Relaxed structures: R3m InSe(0001) on F-43m BeS(111)B

3 cells of InSe(0001) on 4 of BeS(111)B, with [1-100] along [10-1]; the film is strained by −1.2% and −1.2% in the plane and +1.0% along its normal. The learned potential PET-MAD placed the film on the substrate, for up to three pairs of terminations. DFT then relaxed up to 6 Å on each side of the interface, with the rest of the substrate held and the rest of the film rigid, and the same atoms of each slab alone.

The interface (32 Be, 18 In, 32 S and 18 Se atoms), relaxed in r2SCAN+rVV10:
100
Lattice="6.8798 0 0 -3.4399 5.9581 0 0 0 60.48" pbc="T T F"
Be 1.721 1.104 7.545
Be 0.097 3.919 7.544
Be 3.347 3.92 7.545
S -0.061 1.952 7.63
S 3.503 1.951 7.63
S 1.722 5.04 7.63
S -1.717 4.966 7.651
Be -0.001 1.982 9.733
Be 3.446 1.982 9.732
Be 1.723 4.965 9.732
Be -1.718 4.963 9.821
S -0.001 0.001 10.466
S 3.446 0 10.465
S 1.723 2.977 10.471
S 5.162 2.973 10.466
Be 0 0 12.565
Be 3.44 0 12.565
Be -1.72 2.979 12.565
Be 1.72 2.979 12.565
S 1.72 0.993 13.267
S 5.16 0.993 13.267
S 0 3.972 13.267
S 3.44 3.972 13.267
Be 1.72 0.993 15.373
Be 5.16 0.993 15.373
Be 0 3.972 15.373
Be 3.44 3.972 15.373
S 0 1.986 16.076
S 3.44 1.986 16.076
S -1.72 4.965 16.076
S 1.72 4.965 16.076
Be 0 1.986 18.182
Be 3.44 1.986 18.182
Be -1.72 4.965 18.182
Be 1.72 4.965 18.182
S 0 0 18.884
S 3.44 0 18.884
S -1.72 2.979 18.884
S 1.72 2.979 18.884
Be 0 0 20.991
Be 3.44 0 20.991
Be -1.72 2.979 20.991
Be 1.72 2.979 20.991
S 1.72 0.993 21.693
S 5.16 0.993 21.693
S 0 3.972 21.693
S 3.44 3.972 21.693
Be 1.719 0.993 23.78
Be 5.159 0.989 23.803
Be 0.003 3.974 23.803
Be 3.436 3.974 23.803
S 0.005 1.983 24.462
S 3.434 1.983 24.462
S -1.721 4.971 24.462
S 1.719 4.965 24.59
Be -0.06 2.02 26.543
Be 3.497 2.02 26.544
Be -1.721 4.897 26.544
Be 1.718 4.965 26.734
S 5.159 2.979 27.264
S 0.061 0.036 27.374
S 3.376 0.037 27.375
S 1.718 2.907 27.375
Be 1.717 0.993 28.215
Se 5.152 2.977 30.51
Se 1.712 4.964 30.511
Se 1.712 0.992 30.6
In 4.076 0.993 31.838
In 0.528 3.038 31.837
In 3.971 4.901 31.837
In 4 0.989 34.62
In 0.568 2.975 34.62
In 4.004 4.968 34.62
Se 1.711 0.992 35.913
Se 5.151 2.978 35.913
Se 1.711 4.964 35.913
Se 6.298 0.995 39.047
Se 2.858 2.981 39.047
Se -0.582 4.967 39.047
In 1.711 0.995 40.343
In 5.151 2.981 40.343
In 1.711 4.967 40.343
In 1.711 0.991 43.13
In 5.151 2.977 43.13
In 1.711 4.963 43.13
Se 6.298 0.992 44.427
Se 2.858 2.978 44.427
Se -0.582 4.964 44.427
Se 4.004 0.995 47.561
Se 0.564 2.981 47.561
Se 4.004 4.967 47.561
In 6.298 0.995 48.857
In 2.858 2.981 48.857
In -0.582 4.967 48.857
In 6.306 0.99 51.65
In 2.866 2.976 51.65
In -0.574 4.962 51.65
Se 4.013 0.988 52.948
Se 0.573 2.974 52.948
Se 4.013 4.96 52.948

The strained slab of R3m InSe(0001) alone (18 In and 18 Se atoms), relaxed in r2SCAN+rVV10:
36
Lattice="6.8798 0 0 -3.4399 5.9581 0 0 0 35.84" pbc="T T F"
Se 1.715 0.99 6.713
Se 5.155 2.975 6.713
Se 1.715 4.962 6.713
In 4.007 0.99 8.011
In 0.568 2.976 8.011
In 4.007 4.962 8.011
In 3.999 0.995 10.8
In 0.559 2.981 10.8
In 3.999 4.967 10.8
Se 1.704 0.996 12.093
Se 5.144 2.982 12.093
Se 1.704 4.968 12.093
Se 6.291 1 15.227
Se 2.851 2.986 15.227
Se -0.589 4.972 15.227
In 1.704 0.999 16.523
In 5.144 2.985 16.523
In 1.704 4.971 16.523
In 1.704 0.996 19.31
In 5.144 2.982 19.31
In 1.704 4.968 19.31
Se 6.291 0.996 20.607
Se 2.851 2.982 20.607
Se -0.589 4.968 20.607
Se 3.998 1 23.741
Se 0.558 2.986 23.741
Se 3.998 4.972 23.741
In 6.291 0.999 25.037
In 2.851 2.985 25.037
In -0.589 4.971 25.037
In 6.299 0.995 27.83
In 2.859 2.981 27.83
In -0.581 4.966 27.83
Se 4.007 0.993 29.127
Se 0.567 2.979 29.127
Se 4.006 4.965 29.127

The interface (32 Be, 18 In, 32 S and 18 Se atoms), relaxed in r2SCAN+rVV10:
100
Lattice="6.8798 0 0 -3.4399 5.9581 0 0 0 61.44" pbc="T T F"
S 3.459 2.033 6.662
Be 3.447 1.997 8.536
Be 0.004 2.036 9.263
Be -1.67 4.938 9.264
Be 1.678 4.935 9.262
S 3.445 0.038 9.534
S 1.755 2.959 9.547
S 5.135 2.96 9.546
S -3.435 5.955 9.477
Be -1.714 2.978 11.696
Be 1.723 2.978 11.697
Be -3.437 5.956 11.715
Be 0.004 5.957 11.691
S 1.722 0.99 12.354
S 5.165 0.99 12.354
S 0.005 3.972 12.365
S 3.444 3.972 12.355
Be 1.72 0.993 14.48
Be 5.16 0.993 14.48
Be 0 3.972 14.48
Be 3.44 3.972 14.48
S 0 1.986 15.182
S 3.44 1.986 15.182
S -1.72 4.965 15.182
S 1.72 4.965 15.182
Be 0 1.986 17.289
Be 3.44 1.986 17.289
Be -1.72 4.965 17.289
Be 1.72 4.965 17.289
S 0 0 17.991
S 3.44 0 17.991
S -1.72 2.979 17.991
S 1.72 2.979 17.991
Be 0 0 20.097
Be 3.44 0 20.097
Be -1.72 2.979 20.097
Be 1.72 2.979 20.097
S 1.72 0.993 20.8
S 5.16 0.993 20.8
S 0 3.972 20.8
S 3.44 3.972 20.8
Be 1.72 0.993 22.906
Be 5.16 0.993 22.906
Be 0 3.972 22.906
Be 3.44 3.972 22.906
S 0 1.986 23.608
S 3.44 1.986 23.608
S -1.72 4.965 23.608
S 1.72 4.965 23.608
Be -0.004 1.967 25.72
Be 3.436 1.986 25.709
Be -1.741 4.975 25.72
Be 1.732 4.974 25.72
S 6.875 0 26.385
S -1.708 2.988 26.421
S 1.699 2.988 26.42
S -0.005 5.939 26.42
Be 3.431 0.431 28.453
Be 2.086 2.761 28.453
Be 4.777 2.763 28.452
Be 3.431 5.957 28.498
S 1.691 0.98 29.275
S 5.17 0.982 29.276
S 3.431 3.993 29.276
Se -0.042 3.95 32.345
Se 3.399 1.964 32.422
Se 3.399 5.937 32.426
In 5.697 1.98 33.689
In 2.235 3.947 33.688
In -1.178 5.924 33.689
In 5.691 1.967 36.471
In 2.243 3.949 36.471
In -1.189 5.93 36.471
Se 3.395 1.963 37.764
Se -0.045 3.949 37.764
Se 3.395 5.935 37.764
Se 1.102 1.966 40.897
Se 4.542 3.952 40.897
Se 1.102 5.938 40.897
In 3.396 1.966 42.193
In -0.044 3.952 42.193
In 3.395 5.938 42.193
In 3.395 1.962 44.98
In -0.045 3.948 44.98
In 3.395 5.934 44.98
Se 1.102 1.963 46.278
Se 4.542 3.949 46.278
Se 1.102 5.935 46.278
Se 5.689 1.966 49.411
Se 2.249 3.952 49.411
Se -1.191 5.938 49.411
In 1.102 1.966 50.707
In 4.542 3.952 50.707
In 1.102 5.938 50.707
In 1.11 1.961 53.5
In 4.55 3.947 53.5
In 1.11 5.933 53.5
Se 5.697 1.96 54.797
Se 2.258 3.946 54.797
Se -1.182 5.932 54.797
